Relaxed structures from a DFT study of an O vacancy near the interface of amorphous HfO2 on amorphous InGaZn4O7

They can include metastable forms and reference structures, such as a clean host or a free molecule. Learned potentials proposed many of the starting structures, and made any amorphous part.

A reaction's end (Ga11H2Hf40In11O156Zn44, charge +2), relaxed in HSE06:
264
Lattice="11 0 0 0 11 0 0 0 26.5684" pbc="T T T"
O 4.37 8.535 0.183
O 10.947 7.07 0.507
O 2.954 6.415 0.625
O 9.718 9.448 0.84
In 1.459 2.462 0.857
O 6.735 8.924 0.965
Zn 0.172 10.731 1.035
Zn 7.334 7.067 1.069
O 6.157 5.514 1.289
O 1.249 4.43 1.443
Zn 5.898 1.749 1.457
Zn 2.835 8.295 1.451
In 7.988 10.455 1.538
O 5.134 10.94 1.534
O 1.838 9.891 1.554
O 10.86 1.531 2.007
Zn 4.414 5.998 1.97
Zn 10.173 7.875 2.145
Zn 3.292 0.005 2.202
O 7.832 1.387 2.212
O 2.626 1.824 2.468
O 5.42 3.184 2.626
Zn 5.513 9.108 2.562
Ga 9.294 2.331 2.726
O 8.885 4.091 2.669
Zn 6.911 4.358 2.686
O 8.434 7.196 2.753
O 4.212 7.757 2.916
Zn 1.482 5.144 3.178
O 3.456 5.367 3.601
O 7.039 9.941 3.587
Zn 0.974 1.801 3.704
In 3.731 3.167 3.731
O 0.114 6.485 3.656
O 10.224 9.152 3.924
O 3.982 10.533 4.047
In 9.05 5.664 4.105
Zn 8.187 8.594 4.335
O 1.711 3.483 4.411
Zn 5.768 0.169 4.459
O 9.929 1.867 4.474
O 7.095 4.863 4.616
Ga 3.589 6.994 4.631
O 2.175 8.335 4.629
Zn 10.078 10.935 4.679
Ga 0.387 7.943 4.763
O 1.265 0.286 5.091
O 5.013 2.029 5.061
Ga 2.72 10.01 5.204
Zn 6.346 3.348 5.461
O 8.283 7.185 5.65
O 5.018 7.359 5.771
Zn 1.015 4.64 5.851
O 10.023 4.935 5.868
Zn 9.537 3.027 6.076
Zn 6.525 6.127 6.061
O 8.886 10.526 6.144
O 2.351 6.044 6.16
O 5.969 10.802 6.467
Ga 1.198 1.33 6.631
O 0.076 7.956 6.586
Zn 4.666 1.326 6.816
O 7.735 2.427 6.773
O 0.429 2.951 6.918
O 5.35 4.465 6.879
Zn 5.269 8.942 6.866
O 3.241 9.507 6.949
Ga 7.626 0.526 6.993
In 9.454 6.555 7.302
Zn 10.119 9.587 7.284
O 2.849 1.143 7.424
Zn 3.693 5.281 7.371
Zn 1.937 7.643 7.512
O 0.248 0.196 7.75
O 7.597 5.577 7.952
In 6.58 3.667 8.411
Ga 2.601 10.51 8.525
O 5.212 2.038 8.571
Zn 0.649 3.958 8.658
O 10.808 5.721 8.712
O 3.413 6.812 8.66
O 6.121 8.36 8.672
O 9.29 8.451 8.692
O 7.608 0.267 8.807
O 2.604 4.131 8.901
O 1.575 9.018 9.001
Zn 3.302 2.352 9.261
Ga 0.247 1.037 9.407
Zn 4.275 8.337 9.519
In 6.732 6.501 9.605
Zn 5.691 0.52 9.656
O 4.126 10.284 9.727
O 10.68 2.7 9.772
O 2.02 0.834 9.866
In 7.667 9.4 9.88
O 5.378 4.958 10.08
In 10.835 9.041 10.11
O 10.081 0.009 10.311
In 3.337 5.524 10.345
O 7.359 3.146 10.375
Zn 8.189 1.37 10.463
Ga 10.366 6.001 10.451
O 8.516 6.1 10.731
O 4.013 2.149 11.148
O 0.386 7.354 11.21
O 6.834 10.979 11.192
O 3.802 7.453 11.304
O 6.597 7.859 11.279
Zn 5.594 3.361 11.378
O 9.088 9.012 11.453
Zn 8.492 4.315 11.566
In 3.339 0.078 11.659
Zn 10.769 2.723 11.723
O 10.58 4.666 11.695
Zn 2.157 8.191 11.955
O 1.576 10.024 12.113
O 2.566 4.88 12.184
Zn 9.529 10.789 12.199
O 9.097 1.688 12.282
Zn 8.232 7.464 12.277
Zn 2.738 2.849 12.481
Ga 5.187 7.958 12.468
O 4.654 9.665 12.858
O 0.986 2.048 13.021
Zn 0.818 5.538 13.015
Zn 6.378 10.716 13.092
O 5.173 3.867 13.225
Zn 10.801 8.274 13.271
O 8.115 4.115 13.417
O 3.69 0.916 13.615
O 9.438 6.947 13.626
O 1.529 7.38 13.619
Ga 8.281 2.335 13.844
O 5.631 6.789 13.811
O 10.181 10.062 13.846
Zn 1.073 0.029 13.863
O 6.6 1.55 13.9
Zn 3.688 5.09 13.886
Zn 6.535 4.995 14.048
O 7.148 9.252 14.237
O 2.88 3.25 14.469
O 0.013 4.708 14.616
Hf 4.798 2.263 14.699
Zn 3.969 10.255 14.832
Hf 0.941 2.912 15
O 2.013 9.818 15.149
O 9.472 2.185 15.252
Hf 9.605 6.047 15.415
Hf 8.818 9.798 15.36
O 3.016 5.909 15.502
Hf 6.411 7.699 15.6
Hf 2.196 7.771 15.55
O 0.887 1.056 15.671
H 9.258 3.991 15.744
O 7.403 5.728 15.675
O 4.281 8.43 15.683
O 5.021 3.883 16.005
O 0.266 7.217 15.991
O 8.571 7.932 16.037
O 4.953 0.727 16.073
O 7.869 0.274 16.311
H 9.194 4.319 16.426
O 10.424 9.657 16.544
O 1.696 3.527 16.808
O 5.383 6.582 17.037
Hf 3.329 4.716 17.134
O 6.263 9.107 17.098
Hf 1.224 10.566 17.075
Hf 8.968 1.859 17.218
Hf 6.479 4.865 17.436
O 9.695 5.986 17.536
O 2.347 8.744 17.451
Hf 6.101 0.063 17.553
O 7.574 3.216 17.614
Hf 10.368 7.928 17.745
Hf 4.345 8.113 17.932
O 10.497 0.844 18.136
O 2.199 0.94 18.104
O 10.194 3.351 18.143
O 3.019 6.308 18.337
Hf 1.004 2.432 18.522
O 4.863 4.246 18.485
O 4.643 10.05 18.653
O 7.808 0.652 18.765
O 8.728 8.657 18.755
O 0.229 9.545 18.828
O 7.458 5.839 18.933
O 5.356 1.54 19.246
O 2.37 3.874 19.202
Hf 9.309 4.936 19.267
O 0.496 7.087 19.359
Hf 9.487 10.53 19.602
O 5.529 7.658 19.713
Hf 4.237 3.235 20.096
Hf 1.857 5.713 20.108
Hf 7.618 7.686 20.172
O 8.556 3.469 20.413
Hf 4.371 10.957 20.397
Hf 7.199 1.866 20.521
O 0.723 2.011 20.506
Hf 1.145 8.805 20.47
O 2.436 10.357 20.472
O 10.901 4.698 20.603
O 2.739 7.545 20.77
O 9.059 1.042 20.894
O 8.972 6.395 20.884
O 3.423 1.63 21.129
O 5.918 3.411 21.122
O 8.577 9.372 21.097
O 3.596 4.988 21.179
O 10.969 10.383 21.156
O 6.213 0.306 21.334
Hf 10.123 2.681 21.533
Hf 4.695 7.371 21.583
Hf 1.645 0.7 21.849
O 4.592 9.454 21.832
O 10.998 7.965 22.069
O 6.696 8.076 22.113
O 1.37 5.864 22.287
O 5.83 5.887 22.523
Hf 10.184 5.917 22.466
O 7.649 2.363 22.667
Hf 9.79 9.767 22.782
O 10.891 1.216 22.904
Hf 6.296 10.028 22.879
O 1.755 3.225 22.963
Hf 6.515 4.048 23.012
O 1.778 9.665 22.955
O 10.272 3.93 23.112
Hf 2.959 4.672 23.126
O 3.615 7.172 23.327
O 8.254 5.414 23.447
Hf 1.597 7.655 23.426
O 8.156 10.737 23.497
O 4.61 3.468 23.653
O 8.875 8.114 23.684
O 2.374 0.967 23.785
Hf 7.095 7.042 24.011
O 5.637 0.51 24.217
O 10.985 6.675 24.449
Hf 0.552 2.434 24.485
Hf 7.75 1.418 24.626
O 5.896 8.764 24.551
O 10.786 9.61 24.646
O 2.466 5.657 24.837
Hf 4.025 1.87 24.896
Zn 9.138 4.074 24.859
O 9.537 2.016 25.022
O 7.199 3.484 24.967
Hf 1.839 10.376 24.954
O 5.608 6.004 25.162
O 2.192 8.372 25.241
Hf 3.951 7.115 25.446
O 2.386 2.885 25.616
Hf 9.865 8.043 25.594
O 10.965 4.067 25.686
O 3.626 10.993 25.785
O 8.155 7.041 25.858
O 0.818 0.831 26.023
Hf 5.49 10.119 26.154
O 7.259 0.272 26.256
Zn 5.924 4.345 26.255
O 5.126 2.543 26.387
Hf 1.094 5.594 26.373

A reaction's end (Ga11H2Hf40In11O156Zn44, charge +2), relaxed in r2SCAN:
264
Lattice="11 0 0 0 11 0 0 0 26.5684" pbc="T T T"
O 4.404 8.615 0.102
O 10.956 7.124 0.545
O 2.97 6.465 0.632
In 1.51 2.518 0.859
O 6.779 8.98 0.91
O 9.726 9.504 0.876
Zn 7.345 7.121 1.115
Zn 0.158 10.8 1.056
O 6.185 5.56 1.313
Zn 2.875 8.373 1.412
O 1.886 9.981 1.407
Zn 5.898 1.808 1.452
O 1.302 4.482 1.475
O 5.182 10.987 1.526
In 7.994 10.524 1.58
O 10.876 1.581 2.021
Zn 4.425 6.001 1.957
Zn 3.334 0.054 2.157
Zn 10.177 7.927 2.182
O 7.804 1.454 2.297
O 2.64 1.854 2.491
Zn 5.551 9.152 2.505
O 5.396 3.261 2.596
O 8.91 4.129 2.665
Zn 6.936 4.37 2.689
Ga 9.31 2.365 2.763
O 8.431 7.258 2.783
O 4.246 7.809 2.838
Zn 1.47 5.173 3.23
O 3.451 5.433 3.612
O 7.059 9.961 3.582
Zn 0.989 1.837 3.726
O 0.115 6.507 3.653
In 3.737 3.219 3.758
O 10.269 9.169 3.915
O 3.995 10.559 4.01
In 9.056 5.702 4.115
Zn 5.79 0.229 4.386
O 1.721 3.525 4.45
Zn 8.211 8.667 4.428
O 9.959 1.87 4.505
O 7.104 4.87 4.621
Ga 3.651 7.077 4.553
O 2.2 8.344 4.579
Zn 10.138 10.934 4.712
Ga 0.41 7.948 4.776
O 5.029 2.048 5.043
O 1.28 0.294 5.102
Ga 2.742 10.025 5.177
Zn 6.371 3.352 5.458
O 8.274 7.191 5.672
O 5.052 7.383 5.701
Zn 1.043 4.667 5.935
O 10.05 4.943 5.862
Zn 9.559 3.051 6.092
Zn 6.528 6.135 6.07
O 8.916 10.404 6.123
O 2.349 6.066 6.314
O 6.01 10.834 6.392
O 0.092 7.93 6.584
Ga 1.191 1.327 6.661
O 7.768 2.411 6.741
Zn 5.368 8.976 6.742
Zn 4.679 1.294 6.78
Ga 7.69 0.495 6.936
O 0.444 2.959 6.941
O 5.368 4.498 6.875
O 3.287 9.486 6.899
In 9.475 6.55 7.31
O 2.862 1.128 7.434
Zn 3.716 5.276 7.448
Zn 10.187 9.545 7.369
Zn 1.996 7.636 7.555
O 0.171 0.229 7.749
O 7.651 5.503 7.985
In 6.61 3.629 8.399
O 6.357 8.337 8.357
O 5.253 2.003 8.524
Ga 2.654 10.438 8.482
Zn 0.642 3.853 8.722
O 10.684 5.543 8.735
O 7.715 0.25 8.752
O 3.542 6.881 8.844
O 9.425 8.361 8.778
O 2.605 4.117 8.886
O 1.516 9.017 8.912
Zn 3.327 2.332 9.199
Zn 4.638 8.368 9.447
Ga 0.239 0.899 9.472
Zn 5.771 0.504 9.612
In 6.71 6.448 9.575
O 4.201 10.252 9.611
O 10.658 2.571 9.834
In 7.736 9.319 9.798
O 2.038 0.75 9.864
O 5.355 4.865 10.024
In 10.964 8.905 10.332
Zn 8.302 1.328 10.4
O 7.385 3.086 10.428
In 3.305 5.49 10.41
Ga 10.224 5.893 10.441
O 10.097 10.849 10.413
O 8.391 6.108 10.893
O 6.062 7.973 10.869
O 4.057 2.078 11.059
O 0.5 7.046 11.146
O 6.934 10.948 11.102
Zn 5.57 3.322 11.324
O 8.948 8.822 11.528
In 3.308 10.987 11.538
Zn 8.371 4.271 11.65
Zn 10.764 2.629 11.789
O 10.364 4.542 11.751
O 2.251 4.611 12.038
O 1.556 9.782 11.956
O 3.716 6.846 12.121
Zn 2.12 7.98 12.19
O 9.085 1.561 12.323
Zn 2.716 2.692 12.347
Zn 9.388 10.579 12.261
Zn 8.268 7.354 12.553
Ga 5.176 7.918 12.552
O 4.663 9.695 12.586
Zn 0.599 5.6 12.85
Zn 6.353 10.684 12.917
O 1.024 1.814 12.968
O 5.135 3.977 13.126
O 3.646 0.899 13.522
O 6.519 6.982 13.459
O 8.109 4.085 13.616
Zn 3.486 5.168 13.557
O 6.451 1.534 13.73
Ga 8.104 2.243 13.725
Zn 1.029 10.864 13.696
O 1.407 7.137 13.788
O 9.602 6.636 13.868
O 10.15 9.976 13.941
Zn 6.386 5.051 14.021
O 3 3.261 14.327
Zn 10.776 8.133 14.348
O 7.117 9.509 14.278
Zn 4.028 10.241 14.612
Hf 4.775 2.245 14.669
O 10.745 3.977 14.753
O 4.481 8.223 14.772
O 2.111 9.726 14.931
H 9.867 2.498 15.035
Hf 1.238 2.684 14.981
O 9.194 1.803 15.223
Hf 9.254 5.263 15.273
O 3.116 5.759 15.411
Hf 8.69 10.128 15.432
Hf 2.559 7.706 15.482
Hf 6.447 7.795 15.547
O 0.867 0.892 15.617
O 7.253 5.784 15.643
O 4.748 0.723 16.046
O 5.146 3.777 16.034
O 8.437 8.238 16.113
O 0.619 7.871 16.182
H 8.2 3.769 16.343
O 7.559 0.485 16.421
O 10.223 9.924 16.686
O 1.89 3.318 16.793
Hf 1.272 10.287 16.901
O 5.362 6.613 17.018
O 5.894 9.138 17
Hf 3.394 4.679 17.119
O 9.743 5.944 17.058
O 2.886 8.835 17.213
Hf 8.693 2.001 17.415
Hf 6.574 4.803 17.455
Hf 5.855 0.118 17.626
Hf 10.14 7.93 17.551
O 10.2 3.463 18.045
O 1.96 0.716 18.068
Hf 4.461 7.996 18.209
O 10.216 0.988 18.289
O 2.944 6.288 18.265
O 7.287 3.052 18.353
Hf 0.927 2.325 18.495
O 4.886 4.361 18.509
O 0.387 9.318 18.705
O 7.691 5.919 18.758
O 7.628 0.551 18.85
O 8.729 8.72 18.888
O 4.766 9.952 18.956
O 0.15 6.691 19.138
O 5.144 1.557 19.195
O 2.322 3.85 19.177
Hf 9.568 5.111 19.18
Hf 9.39 10.606 19.612
O 5.619 7.461 19.823
Hf 4.19 3.288 20.097
Hf 1.802 5.696 20.062
Hf 7.665 7.706 20.282
Hf 7.226 2.077 20.399
O 8.667 3.684 20.427
O 0.671 2.035 20.493
Hf 1.162 8.916 20.476
Hf 4.406 0.047 20.559
O 2.745 7.597 20.58
O 2.438 10.43 20.592
O 10.967 4.677 20.716
O 9.011 1.175 20.841
O 8.99 6.431 20.934
O 5.892 3.504 21.107
O 10.894 10.431 21.069
O 3.392 1.743 21.204
O 3.519 5.001 21.188
O 8.366 9.559 21.254
O 6.226 0.537 21.392
Hf 10.072 2.78 21.569
Hf 4.696 7.423 21.679
Hf 1.622 0.826 21.893
O 4.729 9.496 21.872
O 10.975 8.018 22.032
O 6.723 8.019 22.145
O 1.386 5.952 22.299
Hf 10.19 5.935 22.494
O 7.779 2.552 22.647
O 5.734 5.928 22.618
Hf 6.616 10.057 22.718
O 1.679 3.188 22.9
Hf 9.919 9.907 22.873
O 10.845 1.188 22.957
Hf 6.515 4.118 23.004
O 1.62 9.738 22.988
Hf 2.883 4.644 23.126
O 10.278 3.981 23.202
O 8.257 5.516 23.445
O 3.565 7.345 23.353
Hf 1.532 7.715 23.473
O 8.3 10.923 23.543
O 4.59 3.515 23.629
O 2.409 0.99 23.806
O 8.85 8.3 23.769
Hf 7.115 7.116 24.102
O 5.726 0.624 24.212
Hf 0.505 2.483 24.529
O 10.935 6.745 24.459
O 6.074 8.926 24.488
Hf 7.737 1.526 24.653
O 2.424 5.705 24.814
O 10.788 9.708 24.753
Hf 4.077 1.906 24.869
Zn 9.123 4.175 24.912
O 7.179 3.598 24.977
Hf 1.861 10.442 25.031
O 9.529 2.118 25.108
O 5.608 6.12 25.23
O 2.138 8.419 25.29
Hf 3.912 7.157 25.454
O 2.386 2.957 25.566
O 10.963 4.138 25.734
Hf 9.852 8.125 25.655
O 3.678 0.054 25.791
O 8.187 7.036 25.907
O 0.823 0.908 26.048
Hf 5.566 10.195 26.07
O 7.295 0.39 26.3
Zn 5.917 4.418 26.282
O 5.117 2.621 26.394
Hf 1.097 5.649 26.412

A reaction's end (Ga11H2Hf40In11O156Zn44, charge +2), relaxed in r2SCAN:
264
Lattice="11 0 0 0 11 0 0 0 26.5684" pbc="T T T"
O 4.372 8.535 0.202
O 10.953 7.072 0.517
O 2.963 6.411 0.64
O 9.723 9.445 0.838
In 1.45 2.466 0.861
O 6.734 8.931 0.979
Zn 0.169 10.729 1.04
Zn 7.335 7.081 1.079
O 6.17 5.519 1.286
Zn 5.894 1.76 1.476
O 1.246 4.437 1.462
Zn 2.837 8.286 1.472
O 1.84 9.886 1.543
O 5.144 10.949 1.546
In 7.998 10.465 1.558
O 10.847 1.52 2.015
Zn 4.425 5.98 1.976
Zn 10.175 7.886 2.148
O 7.811 1.41 2.232
Zn 3.296 10.998 2.189
O 2.625 1.814 2.474
O 5.417 3.21 2.627
Zn 5.516 9.106 2.58
Ga 9.289 2.34 2.739
O 8.894 4.106 2.658
Zn 6.924 4.363 2.683
O 8.428 7.22 2.757
O 4.227 7.747 2.92
Zn 1.476 5.152 3.195
O 3.451 5.366 3.603
O 0.115 6.498 3.648
O 7.044 9.955 3.594
Zn 0.971 1.796 3.703
In 3.725 3.168 3.744
O 10.225 9.165 3.914
O 3.996 10.529 4.033
In 9.053 5.682 4.107
Zn 5.779 0.187 4.447
O 1.698 3.479 4.423
Zn 8.185 8.623 4.365
O 9.927 1.873 4.489
O 7.096 4.872 4.617
Ga 3.59 6.994 4.635
O 2.183 8.343 4.605
Zn 10.085 10.941 4.672
Ga 0.394 7.959 4.758
O 1.266 0.282 5.082
O 5.027 2.014 5.057
Ga 2.732 10.015 5.195
Zn 6.349 3.347 5.438
O 8.281 7.202 5.654
O 5.02 7.357 5.781
Zn 1.014 4.65 5.859
O 10.028 4.945 5.876
Zn 9.531 3.04 6.084
Zn 6.528 6.13 6.072
O 8.882 10.504 6.129
O 2.349 6.055 6.152
O 5.968 10.796 6.462
Ga 1.199 1.341 6.617
O 0.092 7.973 6.585
Zn 4.675 1.319 6.817
O 7.736 2.429 6.761
O 0.422 2.959 6.919
O 5.343 4.454 6.857
Zn 5.278 8.945 6.86
O 3.247 9.508 6.942
Ga 7.63 0.522 6.98
In 9.461 6.575 7.311
Zn 10.131 9.598 7.287
O 2.853 1.158 7.418
Zn 3.697 5.279 7.353
Zn 1.939 7.647 7.51
O 0.248 0.204 7.743
O 7.594 5.581 7.932
In 6.582 3.664 8.404
Ga 2.607 10.519 8.514
O 5.209 2.032 8.573
Zn 0.655 3.966 8.647
O 3.425 6.816 8.636
O 10.838 5.736 8.706
O 6.128 8.368 8.662
O 9.31 8.457 8.695
O 7.613 0.28 8.8
O 2.608 4.132 8.874
O 1.596 9.017 8.999
Zn 3.302 2.359 9.254
Ga 0.237 1.058 9.399
Zn 4.274 8.346 9.498
In 6.73 6.503 9.602
Zn 5.699 0.527 9.668
O 4.132 10.29 9.717
O 10.667 2.725 9.766
O 2.014 0.842 9.865
In 7.68 9.404 9.876
O 5.378 4.945 10.069
In 10.865 9.066 10.135
O 10.06 0.033 10.304
In 3.331 5.526 10.333
Zn 8.207 1.375 10.446
O 7.37 3.149 10.382
Ga 10.382 6.001 10.448
O 8.527 6.099 10.725
O 4.014 2.163 11.142
O 0.407 7.347 11.212
O 6.841 10.981 11.196
O 3.812 7.457 11.283
O 6.607 7.858 11.291
Zn 5.605 3.36 11.375
O 9.104 9.014 11.467
Zn 8.5 4.317 11.574
In 3.322 0.082 11.651
Zn 10.776 2.728 11.721
O 10.591 4.67 11.705
Zn 2.174 8.187 11.947
O 1.538 10.006 12.084
O 2.571 4.886 12.186
Zn 9.508 10.802 12.202
O 9.098 1.701 12.277
Zn 8.235 7.46 12.281
Zn 2.733 2.856 12.468
Ga 5.185 7.956 12.47
O 4.644 9.667 12.852
O 0.987 2.033 13.012
Zn 0.831 5.545 13.017
Zn 6.378 10.711 13.091
O 5.182 3.868 13.216
Zn 10.813 8.288 13.249
O 8.144 4.131 13.436
O 3.669 0.913 13.618
O 9.452 6.954 13.615
O 1.54 7.382 13.611
Ga 8.28 2.334 13.843
O 5.587 6.766 13.815
O 10.185 10.071 13.839
Zn 1.065 0.039 13.852
O 6.594 1.55 13.887
Zn 3.712 5.118 13.877
Zn 6.539 4.994 14.037
O 7.133 9.232 14.219
O 2.879 3.264 14.451
O 0.019 4.711 14.61
Hf 4.792 2.266 14.694
Zn 3.965 10.255 14.823
Hf 0.951 2.919 14.999
O 2.004 9.819 15.133
O 9.48 2.165 15.242
Hf 8.813 9.794 15.343
Hf 9.599 6.037 15.399
O 3.014 5.91 15.499
Hf 2.191 7.772 15.543
Hf 6.403 7.694 15.6
O 0.897 1.06 15.671
H 9.224 3.993 15.747
O 7.399 5.723 15.667
O 4.279 8.437 15.677
O 5.012 3.877 16.003
O 0.261 7.217 15.977
O 8.566 7.928 16.031
O 4.944 0.725 16.068
O 7.858 0.265 16.295
H 9.237 4.307 16.435
O 10.416 9.664 16.534
O 1.704 3.531 16.812
O 5.37 6.57 17.031
Hf 3.334 4.726 17.136
O 6.264 9.1 17.098
Hf 1.221 10.569 17.071
Hf 8.966 1.848 17.204
Hf 6.487 4.855 17.436
Hf 6.096 0.062 17.547
O 9.691 5.979 17.525
O 2.341 8.748 17.451
O 7.54 3.174 17.587
Hf 10.358 7.926 17.731
Hf 4.335 8.107 17.933
O 10.496 0.841 18.134
O 2.198 0.939 18.113
O 10.186 3.354 18.133
O 3.018 6.314 18.348
Hf 0.999 2.433 18.529
O 4.869 4.253 18.493
O 8.716 8.644 18.746
O 4.634 10.046 18.651
O 7.804 0.635 18.761
O 0.223 9.539 18.821
O 7.464 5.829 18.931
O 5.353 1.541 19.239
O 2.366 3.872 19.221
Hf 9.334 4.948 19.274
O 0.481 7.071 19.352
Hf 9.482 10.524 19.598
O 5.526 7.647 19.708
Hf 4.24 3.236 20.1
Hf 1.843 5.704 20.124
Hf 7.615 7.679 20.176
O 8.557 3.468 20.39
Hf 4.364 10.957 20.395
Hf 7.2 1.863 20.506
O 0.707 2.006 20.511
Hf 1.141 8.801 20.463
O 2.429 10.359 20.47
O 10.91 4.688 20.611
O 2.73 7.543 20.785
O 9.053 1.032 20.894
O 8.967 6.391 20.908
O 3.419 1.634 21.137
O 5.92 3.401 21.134
O 8.582 9.359 21.093
O 3.612 5.005 21.19
O 10.97 10.382 21.158
O 6.209 0.32 21.347
Hf 10.106 2.684 21.545
Hf 4.694 7.345 21.577
O 4.584 9.447 21.822
Hf 1.641 0.703 21.857
O 0.01 7.964 22.068
O 6.692 8.08 22.121
O 1.372 5.855 22.302
O 5.853 5.875 22.513
Hf 10.172 5.937 22.509
O 7.693 2.375 22.666
Hf 9.792 9.763 22.779
O 10.878 1.207 22.914
O 1.753 3.208 22.944
Hf 6.271 10.029 22.884
Hf 6.521 4.037 23.026
O 1.788 9.669 22.968
O 10.279 3.932 23.13
Hf 2.957 4.657 23.133
O 3.638 7.18 23.336
Hf 1.62 7.658 23.422
O 8.256 5.398 23.484
O 8.147 10.715 23.498
O 4.614 3.457 23.658
O 8.906 8.066 23.656
O 2.368 0.969 23.801
Hf 7.095 7.042 24.007
O 5.631 0.512 24.226
Hf 0.552 2.432 24.487
O 0.004 6.672 24.465
Hf 7.763 1.405 24.631
O 5.891 8.758 24.566
O 10.774 9.62 24.653
O 2.482 5.648 24.845
Hf 4.025 1.871 24.91
Zn 9.137 4.066 24.88
O 9.544 2.006 25.041
O 7.195 3.462 24.987
Hf 1.836 10.372 24.972
O 5.617 5.989 25.161
O 2.193 8.364 25.252
Hf 3.965 7.112 25.457
O 2.384 2.9 25.611
Hf 9.873 8.043 25.601
O 10.964 4.065 25.702
O 3.623 10.993 25.809
O 8.147 7.068 25.863
O 0.816 0.833 26.037
Hf 5.492 10.12 26.166
O 7.268 0.272 26.263
Zn 5.927 4.338 26.267
O 5.112 2.548 26.412
Hf 1.103 5.596 26.381
